Relaxed structures from a DFT study of these cases:
- tricarbonyl(trimethylenemethane)ruthenium adsorbed on a full inhibitor layer of (dimethylamino)trimethylsilane (bound by SiMe3(NMe2) → SiC3H9* + C2H6N*; 1.3 per nm²) on bare C54-TiSi2(001)
- the reaction Ru(tmm)(CO)3 → Ru(tmm)(CO)2* + CO* (Ru(tmm)(CO)3 = tricarbonyl(trimethylenemethane)ruthenium) at a full inhibitor layer of (dimethylamino)trimethylsilane (bound by SiMe3(NMe2) → SiC3H9* + C2H6N*; 1.3 per nm²) on bare C54-TiSi2(001)
- tricarbonyl(trimethylenemethane)ruthenium adsorbed on a full inhibitor layer of (dimethylamino)trimethylsilane (bound by SiMe3(NMe2) → SiC3H9* + C2H6N*; 1.3 per nm²), less one molecule per cell, on bare C54-TiSi2(001)

They can include metastable forms and reference structures, such as a clean host or a free molecule. Learned potentials proposed many of the starting structures, and made any amorphous part.

A slab (C12H21NO3RuSi65Ti32), relaxed in r2SCAN+rVV10 with the first 48 atoms held:
135
Lattice="12.5473 0 0 -1.763 12.492 0 0 0 25" pbc="T T F"
Si 4.962 0.254 6
Ti 2.242 0.781 6
Si 12.07 1.307 6
Si 9.447 1.816 6
Ti 6.727 2.342 6
Si 4.008 2.869 6
Si 1.384 3.377 6
Ti 11.212 3.904 6
Si 8.493 4.43 6
Si 5.869 4.939 6
Ti 3.15 5.465 6
Si 0.43 5.992 6
Si 10.354 6.5 6
Ti 7.634 7.027 6
Si 4.915 7.553 6
Si 2.292 8.062 6
Ti -0.428 8.588 6
Si 9.4 9.115 6
Si 6.776 9.623 6
Ti 4.057 10.15 6
Si 1.338 10.676 6
Si -1.286 11.184 6
Ti 8.542 11.711 6
Si 5.822 12.238 6
Ti 0 0 8.127
Si 9.828 0.527 8.127
Si 7.204 1.035 8.127
Ti 4.485 1.562 8.127
Si 1.765 2.088 8.127
Si 11.689 2.596 8.127
Ti 8.97 3.123 8.127
Si 6.25 3.65 8.127
Si 3.627 4.158 8.127
Ti 0.907 4.684 8.127
Si 10.735 5.211 8.127
Si 8.112 5.719 8.127
Ti 5.392 6.246 8.127
Si 2.673 6.773 8.127
Si 0.049 7.281 8.127
Ti 9.877 7.808 8.127
Si 7.158 8.334 8.127
Si 4.534 8.842 8.127
Ti 1.815 9.369 8.127
Si -0.905 9.896 8.127
Si 9.019 10.404 8.127
Ti 6.299 10.931 8.127
Si 3.58 11.457 8.127
Si 0.956 11.965 8.127
Si 0.018 3.592 10.229
Si 10.813 8.88 10.246
Ti 0.064 10.912 10.24
Si 7.192 12.023 10.229
Ti 4.505 12.486 10.238
Si 3.575 0.518 10.266
Si 0.941 0.969 10.267
Si 8.026 2.077 10.266
Si 5.42 2.595 10.332
Ti 2.698 3.111 10.322
Si 9.901 4.137 10.259
Ti 7.209 4.678 10.277
Si 4.476 5.178 10.29
Ti 11.656 6.226 10.276
Si 8.973 6.804 10.262
Si 6.313 7.304 10.283
Ti 3.585 7.816 10.253
Si 0.852 8.351 10.319
Si 5.347 9.895 10.305
Si 2.761 10.386 10.281
Si 9.859 11.446 10.267
Ti 10.769 1.572 10.352
Si 1.856 5.691 10.364
Ti 8.093 9.349 10.379
Si 11.309 0.133 12.344
Ti 0.542 2.284 12.35
Si 7.793 3.319 12.309
Si -0.354 4.713 12.309
Ti 9.454 5.486 12.32
Si 4.247 6.52 12.344
Si 11.139 7.666 12.264
Si 7.509 10.885 12.255
Si 5.813 1.255 12.403
Si 3.289 1.714 12.364
Si 6.767 6.112 12.36
Si 4.876 11.17 12.391
Ti 2.247 11.674 12.401
Si -0.446 12.142 12.407
Ti 8.454 0.769 12.463
Ti 1.181 6.94 12.502
Ti 5.83 8.595 12.529
Si 3.059 9.085 12.494
Si 0.409 9.662 12.459
Ti 10.243 10.134 12.495
Si 10.352 2.959 12.613
Ti 4.983 3.958 12.596
Si 2.146 4.423 12.62
Si 8.699 7.977 12.644
C 4.107 7.989 13.731
C 0.057 6.2 14.079
N 9.14 8.994 14.191
Ru 3.138 5.938 14.302
O 5.15 8.466 14.383
H 7.229 9.933 14.426
H 9.131 0.046 14.607
H 7.825 1.299 14.661
H 11.005 8.07 14.668
C 5.234 3.518 14.757
Si 10.1 2.406 14.903
H 6.296 3.69 14.943
H 4.976 2.481 14.962
O -0.524 5.843 15.034
C 8.054 9.539 15.024
C 8.818 1.006 15.05
C 10.098 8.415 15.155
H 12.133 0.995 15.313
H 8.489 4.281 15.268
H 2.591 3.256 15.394
H 5.775 6.12 15.441
C 4.388 4.457 15.479
C 2.152 7.029 15.477
H 8.432 10.356 15.647
H -0.126 2.704 15.701
C 2.995 4.213 15.709
H 9.654 7.574 15.701
H 7.637 8.762 15.674
C 11.692 1.89 15.761
C 9.361 3.883 15.796
C 4.793 5.789 15.767
H 10.098 4.682 15.895
H 10.386 9.182 15.88
H 8.62 0.769 16.1
O 1.635 7.752 16.213
H 2.542 4.616 16.608
H 4.418 6.276 16.659
H 11.522 1.682 16.822
H 9.031 3.596 16.8

A slab (C12H21NO3RuSi65Ti32), relaxed in r2SCAN+rVV10 with the first 48 atoms held:
135
Lattice="12.5473 0 0 -1.763 12.492 0 0 0 25" pbc="T T F"
Si 4.962 0.254 6
Ti 2.242 0.781 6
Si 12.07 1.307 6
Si 9.447 1.816 6
Ti 6.727 2.342 6
Si 4.008 2.869 6
Si 1.384 3.377 6
Ti 11.212 3.904 6
Si 8.493 4.43 6
Si 5.869 4.939 6
Ti 3.15 5.465 6
Si 0.43 5.992 6
Si 10.354 6.5 6
Ti 7.634 7.027 6
Si 4.915 7.553 6
Si 2.292 8.062 6
Ti -0.428 8.588 6
Si 9.4 9.115 6
Si 6.776 9.623 6
Ti 4.057 10.15 6
Si 1.338 10.676 6
Si -1.286 11.184 6
Ti 8.542 11.711 6
Si 5.822 12.238 6
Ti 0 0 8.127
Si 9.828 0.527 8.127
Si 7.204 1.035 8.127
Ti 4.485 1.562 8.127
Si 1.765 2.088 8.127
Si 11.689 2.596 8.127
Ti 8.97 3.123 8.127
Si 6.25 3.65 8.127
Si 3.627 4.158 8.127
Ti 0.907 4.684 8.127
Si 10.735 5.211 8.127
Si 8.112 5.719 8.127
Ti 5.392 6.246 8.127
Si 2.673 6.773 8.127
Si 0.049 7.281 8.127
Ti 9.877 7.808 8.127
Si 7.158 8.334 8.127
Si 4.534 8.842 8.127
Ti 1.815 9.369 8.127
Si -0.905 9.896 8.127
Si 9.019 10.404 8.127
Ti 6.299 10.931 8.127
Si 3.58 11.457 8.127
Si 0.956 11.965 8.127
Ti -0.876 6.22 10.217
Si 9.046 6.709 10.212
Si 6.178 7.41 10.196
Si 7.234 11.959 10.232
Ti 4.539 12.49 10.245
Si 3.56 0.532 10.277
Si 0.92 1.032 10.276
Ti 10.756 1.569 10.34
Si 8.033 2.106 10.263
Si 5.406 2.581 10.273
Ti 2.715 3.104 10.263
Si -0.001 3.635 10.296
Si 9.913 4.125 10.267
Ti 7.182 4.694 10.334
Si 4.481 5.221 10.31
Si 1.846 5.703 10.262
Ti 3.602 7.801 10.334
Si 0.949 8.355 10.348
Si 10.854 8.832 10.276
Si 5.376 9.918 10.304
Si 2.739 10.428 10.252
Ti 0.049 10.931 10.283
Si 9.887 11.447 10.257
Ti 8.136 9.297 10.43
Si 7.361 6.71 12.034
Si 11.204 0.114 12.325
Si 2.153 4.468 12.34
Si 11.335 7.493 12.323
Si 7.459 10.802 12.314
Si -0.471 12.307 12.337
Ti 8.45 0.748 12.356
Si 5.786 1.354 12.374
Si 3.199 1.753 12.392
Si 7.762 3.273 12.381
Ti 4.853 3.871 12.377
Si -0.397 4.909 12.35
Ti 9.552 5.457 12.356
Si 3.277 9.254 12.392
Si 0.285 9.482 12.445
Si 4.934 11.163 12.392
Ti 0.494 2.321 12.487
Si 3.864 6.375 12.548
Ti 1.364 6.956 12.464
Ti 10.34 10.186 12.462
Ti 2.272 11.658 12.495
Si 10.285 2.882 12.557
Ti 5.752 8.613 12.619
Si 9.088 8.061 12.851
C 1.786 9.746 13.561
H 6.047 5.187 13.751
C 5.013 5.511 13.986
O 1.829 10.961 14.217
N 9.502 9.083 14.339
H 4.465 4.695 14.5
Ru 2.993 8.047 14.493
C 6.154 7.675 14.637
H 7.702 10.186 14.631
H 0.489 1.405 14.739
H 0.724 3.197 14.709
H 7.124 7.174 14.748
H 11.228 7.887 14.735
Si 10.794 2.63 14.846
C 5.05 6.729 14.853
C 0.112 2.371 15.111
H 10.107 0.262 15.247
C 1.499 7.127 15.164
C 8.555 9.809 15.196
H 10.921 5.087 15.286
H 6.085 8.507 15.346
C 10.513 8.518 15.259
H 8.769 1.382 15.546
H 9.257 4.48 15.467
C 9.847 1.233 15.674
C 10.313 4.258 15.657
O 0.645 6.572 15.728
H 11.067 9.33 15.74
C 3.553 9.47 15.659
H 9.065 10.656 15.663
C 4.147 6.795 15.933
H 10.029 7.913 16.034
H 8.177 9.156 15.989
H 0.351 2.367 16.179
H 3.586 5.902 16.183
O 3.881 10.27 16.413
H 10.448 4.213 16.742
H 10.041 1.19 16.751
H 4.421 7.409 16.782

A slab (C12H21NO3RuSi65Ti32), relaxed in r2SCAN+rVV10 with the first 48 atoms held:
135
Lattice="12.5473 0 0 -1.763 12.492 0 0 0 25" pbc="T T F"
Si 4.962 0.254 6
Ti 2.242 0.781 6
Si 12.07 1.307 6
Si 9.447 1.816 6
Ti 6.727 2.342 6
Si 4.008 2.869 6
Si 1.384 3.377 6
Ti 11.212 3.904 6
Si 8.493 4.43 6
Si 5.869 4.939 6
Ti 3.15 5.465 6
Si 0.43 5.992 6
Si 10.354 6.5 6
Ti 7.634 7.027 6
Si 4.915 7.553 6
Si 2.292 8.062 6
Ti -0.428 8.588 6
Si 9.4 9.115 6
Si 6.776 9.623 6
Ti 4.057 10.15 6
Si 1.338 10.676 6
Si -1.286 11.184 6
Ti 8.542 11.711 6
Si 5.822 12.238 6
Ti 0 0 8.127
Si 9.828 0.527 8.127
Si 7.204 1.035 8.127
Ti 4.485 1.562 8.127
Si 1.765 2.088 8.127
Si 11.689 2.596 8.127
Ti 8.97 3.123 8.127
Si 6.25 3.65 8.127
Si 3.627 4.158 8.127
Ti 0.907 4.684 8.127
Si 10.735 5.211 8.127
Si 8.112 5.719 8.127
Ti 5.392 6.246 8.127
Si 2.673 6.773 8.127
Si 0.049 7.281 8.127
Ti 9.877 7.808 8.127
Si 7.158 8.334 8.127
Si 4.534 8.842 8.127
Ti 1.815 9.369 8.127
Si -0.905 9.896 8.127
Si 9.019 10.404 8.127
Ti 6.299 10.931 8.127
Si 3.58 11.457 8.127
Si 0.956 11.965 8.127
Ti 6.274 0.004 10.233
Si 3.567 0.506 10.247
Ti 11.665 6.23 10.243
Si 10.805 8.877 10.246
Ti 0.044 10.922 10.226
Si 7.2 12.013 10.213
Si 0.928 0.99 10.311
Ti 10.767 1.568 10.328
Si 8.029 2.107 10.271
Si 5.436 2.566 10.279
Ti 2.698 3.111 10.317
Si -0.006 3.607 10.279
Si 9.904 4.146 10.257
Ti 7.203 4.688 10.291
Si 4.462 5.227 10.276
Si 8.96 6.801 10.257
Si 6.31 7.297 10.29
Si 0.87 8.356 10.312
Si 5.351 9.917 10.3
Si 2.763 10.382 10.285
Si 9.866 11.432 10.266
Si 1.86 5.705 10.376
Ti 3.581 7.787 10.365
Ti 8.081 9.354 10.384
Si 11.128 7.606 12.231
Si 11.27 0.108 12.331
Si 3.189 1.663 12.323
Si -0.51 4.787 12.339
Ti 9.461 5.495 12.331
Si 7.517 10.906 12.268
Ti 8.47 0.784 12.372
Si 5.779 1.249 12.405
Si 7.755 3.342 12.377
Si 6.716 6.118 12.392
Si 0.418 9.693 12.396
Si 4.888 11.226 12.39
Ti 2.245 11.69 12.401
Si -0.466 12.121 12.416
Ti 0.418 2.265 12.466
Si 10.285 2.91 12.527
Ti 4.983 3.92 12.451
Si 1.948 4.433 12.483
Ti 1.24 7.085 12.543
Ti 5.847 8.63 12.484
Si 3.158 9.177 12.535
Ti 10.277 10.11 12.496
Si 4.181 6.509 12.594
Si 8.663 7.975 12.633
C 3.383 4.934 13.638
C 4.196 8.304 13.943
O 4.134 3.9 14.14
N 9.191 8.942 14.194
O 5.327 8.809 14.379
H 0.25 6.432 14.542
H 7.45 10.163 14.463
H 0.973 2.536 14.565
H 10.794 7.608 14.64
H 0.667 8.207 14.72
Si 10.879 2.502 14.797
C 1.003 7.176 14.843
Ru 3.252 6.683 14.871
C 8.194 9.619 15.047
H 10.012 0.169 15.127
H 0.328 0.983 15.173
C 0.157 2.06 15.155
C 10.051 8.219 15.152
H 8.756 1.385 15.441
H 11.142 4.93 15.351
C 9.819 1.15 15.569
H 9.461 4.402 15.557
C 10.507 4.111 15.7
C 4.874 6.266 15.672
H 7.65 8.893 15.659
H 8.698 10.333 15.705
H 9.447 7.564 15.792
H 10.58 8.933 15.791
H 1.386 4.767 15.899
C 1.619 6.901 16.137
H 0.377 2.45 16.155
O 5.867 6.031 16.204
H 2.291 8.95 16.326
C 1.959 5.55 16.381
H 9.997 1.07 16.647
C 2.49 7.922 16.605
H 10.674 3.996 16.776
H 2.496 5.283 17.282
H 3.05 7.766 17.518
